Relaxed surfaces of AgLiMg2 (Fm-3m)

Miller indices refer to the conventional cell with roughly a = 6.7 Å. A slab's termination, or an adsorbate's site, needn't be the most stable one. Unless it was free, the lattice is the bulk crystal's, which may come from another functional.

A (110) slab (7 Ag, 7 Li and 14 Mg atoms), relaxed in r2SCAN:
28
Lattice="4.6966 0 0 0 6.642 0 0 0 28.4899" pbc="T T F"
Li 0 3.321 7.011
Mg 2.348 1.58 7.243
Mg 2.348 5.062 7.243
Ag 0 0 7.394
Ag 2.348 3.321 9.543
Li 2.348 0 9.624
Mg 0 1.703 9.56
Mg 0 4.939 9.56
Ag 0 0 11.879
Mg 2.348 1.671 11.91
Li 0 3.321 11.936
Mg 2.348 4.971 11.91
Li 2.348 0 14.245
Mg 0 1.656 14.245
Ag 2.348 3.321 14.245
Mg 0 4.986 14.245
Ag 0 0 16.611
Mg 2.348 1.671 16.58
Li 0 3.321 16.553
Mg 2.348 4.971 16.58
Li 2.348 0 18.866
Mg 0 1.703 18.93
Ag 2.348 3.321 18.947
Mg 0 4.939 18.93
Ag 0 0 21.096
Mg 2.348 1.58 21.247
Mg 2.348 5.062 21.247
Li 0 3.321 21.479

A (111) slab (8 Ag, 8 Li and 16 Mg atoms), relaxed in r2SCAN:
32
Lattice="4.6966 0 0 0 8.1348 0 0 0 29.7391" pbc="T T F"
Li 0 2.752 7.207
Mg 2.348 1.189 8.289
Mg 0 5.559 8.273
Ag 2.348 3.985 8.985
Ag 0 0.04 9.274
Mg 2.348 6.73 10.012
Mg 0 2.739 10.078
Li 2.348 1.31 11.091
Li 0 5.456 11.094
Mg 2.348 4.057 11.919
Mg 0 0.001 12.057
Ag 0 2.727 12.949
Ag 2.348 6.758 12.94
Mg 2.348 1.349 13.921
Mg 0 5.427 13.92
Li 2.348 4.06 14.801
Li 0 0.007 14.938
Mg 0 2.719 15.818
Mg 2.348 6.775 15.819
Ag 2.348 1.34 16.79
Ag 0 5.444 16.799
Mg 2.348 4.067 17.682
Mg 0 0.01 17.82
Li 0 2.758 18.648
Li 2.348 6.747 18.645
Mg 2.348 1.329 19.661
Mg 0 5.472 19.728
Ag 2.348 4.028 20.466
Ag 0 0.083 20.754
Mg 0 2.878 21.45
Mg 2.348 6.643 21.466
Li 2.348 1.316 22.532

A (100) slab (5 Ag, 5 Li and 10 Mg atoms), relaxed in r2SCAN with the first 8 atoms held:
20
Lattice="4.6966 0 0 0 4.6966 0 0 0 29.3445" pbc="T T F"
Ag 0 0 12.182
Li 2.348 2.348 12.182
Mg 2.348 0 13.842
Mg 0 2.348 13.842
Li 0 0 15.503
Ag 2.348 2.348 15.503
Mg 2.348 0 17.163
Mg 0 2.348 17.163
Mg 2.348 0 7.237
Mg 0 2.348 7.237
Ag 2.348 2.348 8.815
Li 0 0 8.875
Mg 2.348 0 10.528
Mg 0 2.348 10.528
Ag 0 0 18.802
Li 2.348 2.348 18.769
Mg 2.348 0 20.466
Mg 0 2.348 20.466
Ag 2.348 2.348 21.93
Li 0 0 22.479

A (331) slab (14 Ag, 14 Li and 28 Mg atoms), relaxed in r2SCAN:
56
Lattice="9.3932 0 0 2.3483 10.236 0 0 0 25.0665" pbc="T T F"
Li 4.703 3.391 7.277
Mg 2.264 1.557 7.784
Mg 7.14 1.559 7.788
Ag 4.701 0.103 8.125
Ag 2.353 10.169 8.231
Li 7.053 6.8 8.281
Li 2.345 6.91 8.331
Mg 4.741 8.678 8.405
Mg 9.357 8.683 8.403
Mg 9.407 5.285 9.1
Mg 4.693 5.484 9.247
Ag 2.419 3.83 9.443
Ag 6.988 3.842 9.445
Mg 9.398 2.247 9.824
Mg 4.703 2.202 9.907
Li 2.321 0.497 10.405
Li 7.078 0.519 10.417
Mg 7.053 9.091 10.607
Mg 2.35 9.057 10.674
Ag 9.395 7.517 11.045
Ag 4.705 7.575 11.122
Mg 2.343 5.945 11.308
Mg 7.053 5.958 11.317
Li 4.689 4.367 11.804
Li 9.403 4.354 11.805
Mg 2.341 2.722 12.072
Mg 7.056 2.763 12.092
Ag 9.383 1.081 12.516
Ag 4.707 1.074 12.55
Mg 9.382 9.628 12.975
Mg 4.704 9.669 12.994
Li 2.356 8.024 13.262
Li 7.035 8.037 13.261
Mg 9.385 6.433 13.75
Mg 4.702 6.446 13.758
Ag 2.34 4.816 13.944
Ag 7.043 4.874 14.022
Mg 4.695 3.334 14.393
Mg 9.386 3.3 14.46
Li 7.012 1.636 14.649
Li 2.375 1.658 14.662
Mg 7.041 10.144 15.243
Mg 2.342 10.189 15.16
Ag 9.45 8.549 15.621
Ag 4.626 8.561 15.624
Mg 2.352 6.907 15.819
Mg 7.031 7.106 15.966
Mg 2.304 3.713 16.662
Mg 7.081 3.708 16.664
Li 4.7 5.481 16.735
Ag 4.692 2.222 16.836
Li 9.386 5.591 16.785
Ag 9.389 2.052 16.942
Mg 2.433 0.598 17.282
Mg 6.95 0.596 17.278
Li 2.342 9 17.79

A (310) slab (10 Ag, 10 Li and 20 Mg atoms), relaxed in r2SCAN:
40
Lattice="6.642 0 0 0 10.502 0 0 0 23.8518" pbc="T T F"
Li 3.321 0.739 6.863
Mg 1.698 5.32 7.315
Mg 4.944 5.32 7.315
Ag 0 0.028 7.523
Li 0 2.855 7.714
Mg 1.717 8.445 8.175
Mg 4.925 8.445 8.175
Ag 3.321 3.231 8.281
Ag 0 6.403 9.269
Mg 1.728 1.105 9.364
Mg 4.914 1.105 9.364
Li 3.321 6.349 9.4
Mg 1.606 4.182 10.291
Mg 5.036 4.182 10.291
Li 0 9.456 10.318
Ag 3.321 9.421 10.377
Mg 1.643 7.347 11.419
Mg 4.999 7.347 11.419
Ag 0 2.12 11.458
Li 3.321 2.187 11.46
Mg 1.678 0.005 12.433
Mg 4.964 0.005 12.433
Li 0 5.164 12.392
Ag 3.321 5.231 12.394
Ag 0 8.432 13.475
Li 3.321 8.397 13.534
Mg 1.715 3.169 13.561
Mg 4.927 3.169 13.561
Li 0 1.003 14.452
Mg 1.593 6.246 14.488
Mg 5.049 6.246 14.488
Ag 3.321 0.948 14.582
Ag 0 4.12 15.571
Mg 1.604 9.409 15.676
Mg 5.038 9.409 15.676
Li 3.321 4.496 16.138
Ag 3.321 7.323 16.328
Mg 1.623 2.032 16.537
Mg 5.019 2.032 16.537
Li 0 6.612 16.989

A (210) slab (14 Ag, 14 Li and 28 Mg atoms), relaxed in r2SCAN:
56
Lattice="6.642 0 0 0 14.852 0 0 0 24.7964" pbc="T T F"
Mg 1.611 2.341 7.396
Mg 5.031 2.341 7.396
Li 0 8.204 7.725
Li 3.321 14.81 7.761
Ag 0 0.12 8.084
Ag 3.321 7.428 8.267
Mg 1.6 5.288 8.694
Mg 5.042 5.288 8.694
Mg 1.565 12.642 8.666
Mg 5.077 12.642 8.666
Li 3.321 10.204 8.95
Ag 3.321 3.107 9.466
Ag 0 10.416 9.488
Li 0 3.056 9.614
Mg 1.702 0.772 10.18
Mg 4.94 0.772 10.18
Mg 1.595 8.185 10.243
Mg 5.047 8.185 10.243
Ag 3.321 13.375 10.829
Li 3.321 5.973 10.94
Li 0 13.389 10.919
Ag 0 5.926 11.034
Mg 1.715 11.12 11.565
Mg 4.927 11.12 11.565
Mg 1.695 3.738 11.724
Mg 4.947 3.738 11.724
Ag 0 1.485 12.398
Li 3.321 1.485 12.398
Li 0 8.911 12.398
Ag 3.321 8.911 12.398
Mg 1.695 14.084 13.073
Mg 4.947 14.084 13.073
Mg 1.715 6.703 13.232
Mg 4.927 6.703 13.232
Ag 0 11.897 13.762
Li 0 4.434 13.877
Li 3.321 11.849 13.856
Ag 3.321 4.448 13.967
Mg 1.702 2.199 14.616
Mg 4.94 2.199 14.616
Mg 1.595 9.638 14.553
Mg 5.047 9.638 14.553
Li 0 14.766 15.182
Ag 0 7.407 15.308
Ag 3.321 14.716 15.33
Li 3.321 7.619 15.846
Mg 1.565 5.18 16.131
Mg 5.077 5.18 16.131
Mg 1.6 12.534 16.102
Mg 5.042 12.534 16.102
Ag 3.321 10.394 16.529
Ag 0 2.85 16.712
Li 3.321 3.012 17.036
Li 0 9.618 17.072
Mg 1.611 0.63 17.4
Mg 5.031 0.63 17.4
